Relaxed structures from a DFT study of Mo(N(CH3)2)3 adsorbed on Si-terminated Mo3Si(110)

They can include metastable forms and reference structures, such as a clean host or a free molecule. Learned potentials proposed many of the starting structures, and made any amorphous part.

A slab (C6H18Mo73N3Si36), relaxed in rev-vdW-DF2 with the first 48 atoms held:
136
Lattice="14.6733 0 0 -4.8911 13.8341 0 0 0 25" pbc="T T F"
Si 7.337 0 6
Si 3.261 1.153 6
Si -0.815 2.306 6
Si 9.782 3.459 6
Si 5.706 4.611 6
Si 1.63 5.764 6
Si -2.446 6.917 6
Si 8.152 8.07 6
Si 4.076 9.223 6
Si 0 10.376 6
Si -4.076 11.528 6
Si 6.522 12.681 6
Mo 0.815 0.288 6.865
Mo 9.782 0.865 6.865
Mo 7.337 2.594 6.865
Mo 1.63 3.17 6.865
Mo -0.815 4.9 6.865
Mo 8.152 5.476 6.865
Mo 5.706 7.205 6.865
Mo 0 7.782 6.865
Mo -2.446 9.511 6.865
Mo 6.521 10.087 6.865
Mo 4.076 11.817 6.865
Mo -1.63 12.393 6.865
Mo 5.299 0.576 7.729
Mo 12.635 0.576 7.729
Mo 4.484 2.882 7.729
Mo 11.82 2.882 7.729
Mo 3.668 5.188 7.729
Mo 11.005 5.188 7.729
Mo 2.853 7.493 7.729
Mo 10.19 7.493 7.729
Mo 2.038 9.799 7.729
Mo 9.375 9.799 7.729
Mo 1.223 12.105 7.729
Mo 8.559 12.105 7.729
Mo 8.152 0.288 8.594
Mo 2.446 0.865 8.594
Mo 0 2.594 8.594
Mo 8.967 3.17 8.594
Mo 6.522 4.9 8.594
Mo 0.815 5.476 8.594
Mo -1.63 7.205 8.594
Mo 7.337 7.782 8.594
Mo 4.891 9.511 8.594
Mo -0.815 10.087 8.594
Mo -3.261 11.817 8.594
Mo 5.706 12.393 8.594
Si 0.008 0.017 9.441
Si 6.519 2.305 9.409
Si 2.436 3.454 9.418
Si -1.611 4.618 9.429
Si 4.914 6.926 9.435
Si 0.81 8.071 9.423
Si -3.242 9.215 9.441
Si 7.326 10.372 9.445
Si 3.282 11.535 9.438
Si -0.829 12.675 9.429
Si 10.59 1.154 9.452
Si 8.962 5.759 9.454
Mo 4.172 1.475 10.319
Mo 12.925 2.023 10.333
Mo 10.675 3.774 10.3
Mo 4.791 4.29 10.317
Mo 2.556 6.094 10.316
Mo 11.326 6.551 10.334
Mo 9.079 8.346 10.326
Mo 3.174 8.904 10.322
Mo 0.919 10.699 10.317
Mo 9.68 11.203 10.312
Mo 7.415 13.049 10.327
Mo 1.531 13.506 10.317
Mo 1.244 1.735 11.149
Mo 8.511 1.686 11.116
Mo 7.679 4.036 11.116
Mo 0.449 4.051 11.146
Mo -0.365 6.355 11.145
Mo 6.94 6.348 11.18
Mo -1.198 8.657 11.151
Mo 6.129 8.653 11.168
Mo -2.031 10.956 11.157
Mo 5.313 10.956 11.169
Mo -2.848 13.256 11.157
Mo 4.495 13.258 11.18
Mo 5.775 2.041 12.105
Mo 3.189 3.718 12.109
Mo 4.159 6.661 12.111
Mo 1.569 8.338 12.111
Mo 10.708 8.95 12.088
Mo 8.093 10.643 12.117
Mo 2.525 11.266 12.111
Mo -0.081 12.941 12.104
Mo 9.062 13.602 12.089
Mo 12.383 4.378 12.161
Mo 11.281 1.492 12.361
Mo 9.714 5.929 12.361
Si 9.626 3.403 12.563
Si 3.34 1.179 12.691
Si 13.833 2.298 12.658
Si 5.618 4.584 12.692
Si 1.728 5.8 12.691
Si 12.205 6.907 12.659
Si 8.265 8.084 12.701
Si 4.011 9.199 12.694
Si 0.088 10.408 12.689
Si 10.524 11.502 12.678
Si 6.618 12.741 12.703
Si 2.357 13.798 12.691
Mo 11.337 4.007 14.309
H 9.086 1.772 14.601
N 11.225 1.868 14.598
H 8.181 4.334 14.598
N 9.907 5.601 14.598
H -0.478 5.022 14.755
H 13.282 1.65 15.134
H 11.37 7.062 15.135
H 9.909 0.316 15.213
C 9.944 1.422 15.188
C 8.629 5.144 15.187
H 7.908 5.983 15.211
H 12.279 0.198 15.383
H 9.679 7.562 15.383
C 12.292 1.3 15.453
C 10.38 6.712 15.453
N 12.497 4.416 15.849
C -0.804 4.902 15.795
H 9.848 1.79 16.228
H 8.784 4.796 16.226
H -0.12 4.195 16.305
H -0.716 5.879 16.311
H 12.131 1.587 16.507
H 10.434 6.388 16.507
C 12.046 4.256 17.223
H 11.008 3.889 17.258
H 12.687 3.538 17.77
H 12.092 5.216 17.771

A slab (C6H18Mo73N3Si36), relaxed in rev-vdW-DF2 with the first 48 atoms held:
136
Lattice="14.6733 0 0 -4.8911 13.8341 0 0 0 25" pbc="T T F"
Si 7.337 0 6
Si 3.261 1.153 6
Si -0.815 2.306 6
Si 9.782 3.459 6
Si 5.706 4.611 6
Si 1.63 5.764 6
Si -2.446 6.917 6
Si 8.152 8.07 6
Si 4.076 9.223 6
Si 0 10.376 6
Si -4.076 11.528 6
Si 6.522 12.681 6
Mo 0.815 0.288 6.865
Mo 9.782 0.865 6.865
Mo 7.337 2.594 6.865
Mo 1.63 3.17 6.865
Mo -0.815 4.9 6.865
Mo 8.152 5.476 6.865
Mo 5.706 7.205 6.865
Mo 0 7.782 6.865
Mo -2.446 9.511 6.865
Mo 6.521 10.087 6.865
Mo 4.076 11.817 6.865
Mo -1.63 12.393 6.865
Mo 5.299 0.576 7.729
Mo 12.635 0.576 7.729
Mo 4.484 2.882 7.729
Mo 11.82 2.882 7.729
Mo 3.668 5.188 7.729
Mo 11.005 5.188 7.729
Mo 2.853 7.493 7.729
Mo 10.19 7.493 7.729
Mo 2.038 9.799 7.729
Mo 9.375 9.799 7.729
Mo 1.223 12.105 7.729
Mo 8.559 12.105 7.729
Mo 8.152 0.288 8.594
Mo 2.446 0.865 8.594
Mo 0 2.594 8.594
Mo 8.967 3.17 8.594
Mo 6.522 4.9 8.594
Mo 0.815 5.476 8.594
Mo -1.63 7.205 8.594
Mo 7.337 7.782 8.594
Mo 4.891 9.511 8.594
Mo -0.815 10.087 8.594
Mo -3.261 11.817 8.594
Mo 5.706 12.393 8.594
Si 0.005 0.003 9.436
Si 10.58 1.147 9.442
Si 6.54 2.311 9.441
Si 2.433 3.456 9.434
Si -1.614 4.618 9.43
Si 8.95 5.758 9.438
Si 4.909 6.925 9.442
Si 0.81 8.06 9.438
Si -3.244 9.226 9.43
Si 7.319 10.369 9.439
Si -0.824 12.687 9.437
Si 3.305 11.543 9.473
Mo 4.173 1.477 10.303
Mo 12.953 1.994 10.309
Mo 10.695 3.782 10.319
Mo 4.797 4.289 10.323
Mo 2.542 6.087 10.305
Mo 11.318 6.595 10.316
Mo 9.064 8.392 10.318
Mo 3.176 8.93 10.339
Mo 0.871 10.685 10.258
Mo 9.696 11.2 10.307
Mo 7.414 12.998 10.345
Mo 1.563 13.497 10.34
Mo 1.232 1.734 11.158
Mo 8.565 1.734 11.17
Mo 0.413 4.039 11.162
Mo 7.737 4.038 11.168
Mo -0.408 6.339 11.158
Mo 6.926 6.333 11.168
Mo -1.233 8.642 11.154
Mo 6.121 8.647 11.167
Mo -2.048 10.948 11.153
Mo 5.347 10.944 11.204
Mo -2.852 13.259 11.154
Mo 4.515 13.295 11.204
Mo 11.36 1.438 12.089
Mo 5.777 2.032 12.103
Mo 3.183 3.721 12.105
Mo 12.315 4.357 12.105
Mo 9.717 6.03 12.109
Mo 4.14 6.665 12.103
Mo 1.565 8.353 12.069
Mo 10.684 8.962 12.105
Mo 8.108 10.635 12.089
Mo 2.547 11.276 12.105
Mo -0.059 12.931 12.066
Mo 9.061 13.58 12.055
Si 3.351 1.176 12.677
Si 13.785 2.276 12.685
Si 9.871 3.502 12.685
Si 5.622 4.582 12.698
Si 1.714 5.805 12.68
Si 12.155 6.89 12.688
Si 8.245 8.093 12.685
Si 0.076 10.402 12.678
Si 10.521 11.506 12.685
Si 7.276 0.004 12.82
Si 4.037 9.186 12.82
Si 6.575 12.698 12.823
Mo 4.135 11.844 13.712
H 8.936 1.55 14.588
H 6.339 9.114 14.559
N 4.319 9.755 14.595
N 2.941 13.571 14.6
H 10.79 0.896 14.699
N 6.34 12.653 14.651
H 7.357 10.795 14.807
H 2.236 9.954 14.993
H 1.493 12.056 14.979
C 8.264 0.99 15.249
C 5.472 9.089 15.23
C 11.333 0.14 15.286
H 12.389 0.464 15.349
H 7.38 1.625 15.442
H 5.226 8.029 15.423
C 7.259 11.746 15.351
H 8.269 12.19 15.421
C 3.144 9.568 15.477
C 1.915 12.945 15.465
H 2.986 8.493 15.681
H 1.085 13.654 15.65
H 8.762 0.784 16.208
H 5.722 9.57 16.188
H 10.913 0.116 16.306
H 3.309 10.087 16.436
H 6.897 11.538 16.372
H 2.363 12.668 16.434

A slab (C6H18Mo73N3Si36), relaxed in rev-vdW-DF2 with the first 48 atoms held:
136
Lattice="14.6733 0 0 -4.8911 13.8341 0 0 0 25" pbc="T T F"
Si 7.337 0 6
Si 3.261 1.153 6
Si -0.815 2.306 6
Si 9.782 3.459 6
Si 5.706 4.611 6
Si 1.63 5.764 6
Si -2.446 6.917 6
Si 8.152 8.07 6
Si 4.076 9.223 6
Si 0 10.376 6
Si -4.076 11.528 6
Si 6.522 12.681 6
Mo 0.815 0.288 6.865
Mo 9.782 0.865 6.865
Mo 7.337 2.594 6.865
Mo 1.63 3.17 6.865
Mo -0.815 4.9 6.865
Mo 8.152 5.476 6.865
Mo 5.706 7.205 6.865
Mo 0 7.782 6.865
Mo -2.446 9.511 6.865
Mo 6.521 10.087 6.865
Mo 4.076 11.817 6.865
Mo -1.63 12.393 6.865
Mo 5.299 0.576 7.729
Mo 12.635 0.576 7.729
Mo 4.484 2.882 7.729
Mo 11.82 2.882 7.729
Mo 3.668 5.188 7.729
Mo 11.005 5.188 7.729
Mo 2.853 7.493 7.729
Mo 10.19 7.493 7.729
Mo 2.038 9.799 7.729
Mo 9.375 9.799 7.729
Mo 1.223 12.105 7.729
Mo 8.559 12.105 7.729
Mo 8.152 0.288 8.594
Mo 2.446 0.865 8.594
Mo 0 2.594 8.594
Mo 8.967 3.17 8.594
Mo 6.522 4.9 8.594
Mo 0.815 5.476 8.594
Mo -1.63 7.205 8.594
Mo 7.337 7.782 8.594
Mo 4.891 9.511 8.594
Mo -0.815 10.087 8.594
Mo -3.261 11.817 8.594
Mo 5.706 12.393 8.594
Si 0.016 0.009 9.44
Si 10.573 1.152 9.432
Si 6.534 2.308 9.429
Si 2.433 3.453 9.432
Si 8.954 5.758 9.444
Si 4.907 6.923 9.434
Si 0.799 8.068 9.434
Si -3.239 9.222 9.438
Si 7.321 10.371 9.436
Si 3.273 11.533 9.433
Si -0.83 12.677 9.434
Si -1.617 4.608 9.451
Mo 4.173 1.478 10.323
Mo 12.951 2.001 10.297
Mo 10.678 3.78 10.301
Mo 4.793 4.288 10.319
Mo 2.543 6.089 10.317
Mo 11.351 6.569 10.325
Mo 9.061 8.39 10.3
Mo 3.163 8.899 10.324
Mo 0.91 10.694 10.321
Mo 9.686 11.212 10.312
Mo 7.431 13.005 10.312
Mo 1.53 13.513 10.322
Mo 1.232 1.73 11.16
Mo 8.544 1.728 11.162
Mo 0.423 4.038 11.172
Mo 7.724 4.028 11.158
Mo -0.402 6.344 11.168
Mo 6.928 6.344 11.167
Mo 6.113 8.649 11.158
Mo -1.219 8.651 11.168
Mo -2.039 10.956 11.16
Mo 5.291 10.951 11.159
Mo -2.847 13.261 11.161
Mo 4.476 13.256 11.155
Mo 11.331 1.408 12.044
Mo 5.781 2.045 12.112
Mo 3.197 3.721 12.121
Mo 9.724 6.026 12.114
Mo 4.148 6.661 12.11
Mo 1.557 8.335 12.116
Mo 10.663 8.984 12.06
Mo 8.073 10.636 12.098
Mo 2.519 11.266 12.109
Mo -0.074 12.947 12.112
Mo 9.037 13.581 12.105
Mo 12.341 4.375 12.267
Si 3.338 1.184 12.695
Si 13.781 2.265 12.683
Si 9.779 3.505 12.728
Si 5.62 4.59 12.69
Si 1.722 5.792 12.689
Si 8.235 8.093 12.685
Si 3.998 9.194 12.693
Si 0.077 10.41 12.694
Si 10.513 11.515 12.685
Si 6.598 12.709 12.676
Si 2.367 13.804 12.693
Si 12.19 6.969 12.773
Mo 11.414 4.942 14.377
N 9.765 3.433 14.582
N -2.352 6.944 14.633
H 11.056 1.747 14.693
H -0.371 6.189 14.678
H 8.281 4.929 14.797
H 9.316 1.389 14.969
H 10.47 7.93 14.961
H 7.712 3.263 15.111
H -0.518 7.93 15.053
C 10.124 2.121 15.154
H -0.616 3.527 15.194
C 8.557 3.963 15.243
C -0.986 6.938 15.193
H -2.748 8.929 15.285
C 11.489 7.916 15.37
N 12.278 4.284 16.031
H 10.296 2.204 16.239
C -1.118 3.605 16.166
H 8.737 4.094 16.323
H -1.022 6.703 16.269
H 11.446 7.645 16.439
H 13.418 2.585 16.577
H -0.456 4.154 16.864
H 10.691 5.027 17.212
C 11.649 4.495 17.323
H 11.456 3.536 17.843
H 12.3 5.097 17.987

A slab (C6H18Mo73N3Si36), relaxed in rev-vdW-DF2 with the first 48 atoms held:
136
Lattice="14.6733 0 0 -4.8911 13.8341 0 0 0 25" pbc="T T F"
Si 7.337 0 6
Si 3.261 1.153 6
Si -0.815 2.306 6
Si 9.782 3.459 6
Si 5.706 4.611 6
Si 1.63 5.764 6
Si -2.446 6.917 6
Si 8.152 8.07 6
Si 4.076 9.223 6
Si 0 10.376 6
Si -4.076 11.528 6
Si 6.522 12.681 6
Mo 0.815 0.288 6.865
Mo 9.782 0.865 6.865
Mo 7.337 2.594 6.865
Mo 1.63 3.17 6.865
Mo -0.815 4.9 6.865
Mo 8.152 5.476 6.865
Mo 5.706 7.205 6.865
Mo 0 7.782 6.865
Mo -2.446 9.511 6.865
Mo 6.521 10.087 6.865
Mo 4.076 11.817 6.865
Mo -1.63 12.393 6.865
Mo 5.299 0.576 7.729
Mo 12.635 0.576 7.729
Mo 4.484 2.882 7.729
Mo 11.82 2.882 7.729
Mo 3.668 5.188 7.729
Mo 11.005 5.188 7.729
Mo 2.853 7.493 7.729
Mo 10.19 7.493 7.729
Mo 2.038 9.799 7.729
Mo 9.375 9.799 7.729
Mo 1.223 12.105 7.729
Mo 8.559 12.105 7.729
Mo 8.152 0.288 8.594
Mo 2.446 0.865 8.594
Mo 0 2.594 8.594
Mo 8.967 3.17 8.594
Mo 6.522 4.9 8.594
Mo 0.815 5.476 8.594
Mo -1.63 7.205 8.594
Mo 7.337 7.782 8.594
Mo 4.891 9.511 8.594
Mo -0.815 10.087 8.594
Mo -3.261 11.817 8.594
Mo 5.706 12.393 8.594
Si 0.015 0.005 9.434
Si 10.586 1.146 9.431
Si 6.54 2.307 9.432
Si 2.427 3.46 9.44
Si -1.617 4.615 9.433
Si 8.971 5.762 9.442
Si 4.893 6.923 9.433
Si -3.235 9.225 9.442
Si 7.321 10.374 9.43
Si 3.285 11.53 9.433
Si -0.827 12.668 9.44
Si 0.798 8.068 9.469
Mo 4.175 1.467 10.311
Mo 12.945 1.977 10.323
Mo 10.695 3.772 10.312
Mo 4.801 4.285 10.297
Mo 2.502 6.128 10.343
Mo 11.349 6.602 10.35
Mo 9.055 8.398 10.302
Mo 3.161 8.903 10.321
Mo 0.928 10.656 10.309
Mo 9.687 11.211 10.319
Mo 7.434 13.003 10.316
Mo 1.539 13.505 10.311
Mo 0.377 4.008 11.144
Mo 1.224 1.722 11.157
Mo 8.564 1.728 11.155
Mo 7.747 4.033 11.157
Mo -0.415 6.33 11.182
Mo 6.934 6.341 11.15
Mo -1.222 8.623 11.236
Mo 6.126 8.653 11.156
Mo -2.045 10.943 11.156
Mo 5.308 10.955 11.158
Mo -2.85 13.257 11.159
Mo 4.493 13.26 11.16
Mo 11.341 1.414 12.109
Mo 5.793 2.039 12.091
Mo 3.222 3.708 12.086
Mo 12.294 4.337 12.115
Mo 9.691 6.016 12.063
Mo 4.199 6.678 12.057
Mo 10.645 8.971 12.071
Mo 8.072 10.641 12.104
Mo 2.541 11.268 12.087
Mo -0.058 12.96 12.111
Mo 9.04 13.572 12.107
Mo 1.465 8.294 12.361
Si 0.08 10.467 12.635
Si 3.342 1.178 12.688
Si 13.78 2.271 12.7
Si 9.86 3.486 12.687
Si 5.633 4.586 12.674
Si 1.766 5.687 12.711
Si 8.232 8.096 12.682
Si 3.992 9.197 12.681
Si 10.522 11.508 12.686
Si 6.601 12.709 12.691
Si 2.379 13.806 12.68
Si 12.09 6.885 12.851
Mo -0.158 6.694 13.862
H 1.043 3.708 14.391
H -2.24 9.266 14.52
N 1.197 8.201 14.58
N -2.301 7.154 14.698
H 2.797 6.812 14.898
H -0.249 9.734 14.937
H 11.972 5.134 15.225
C -2.668 8.495 15.176
H 10.903 8.62 15.181
N 0.168 5.386 15.335
H 10.555 6.221 15.306
C 0.867 4.114 15.394
C 2.342 7.69 15.369
H 3.114 8.478 15.444
C 0.667 9.319 15.378
H 1.41 10.134 15.448
C 11.644 6.148 15.494
H 1.844 4.225 15.91
H 0.276 3.374 15.968
H -2.304 8.654 16.207
H 2.021 7.428 16.393
H 0.432 8.979 16.405
H 11.819 6.314 16.569
C -0.181 5.796 16.692
H -0.63 6.797 16.707
H -0.885 5.083 17.161
H 0.727 5.817 17.325
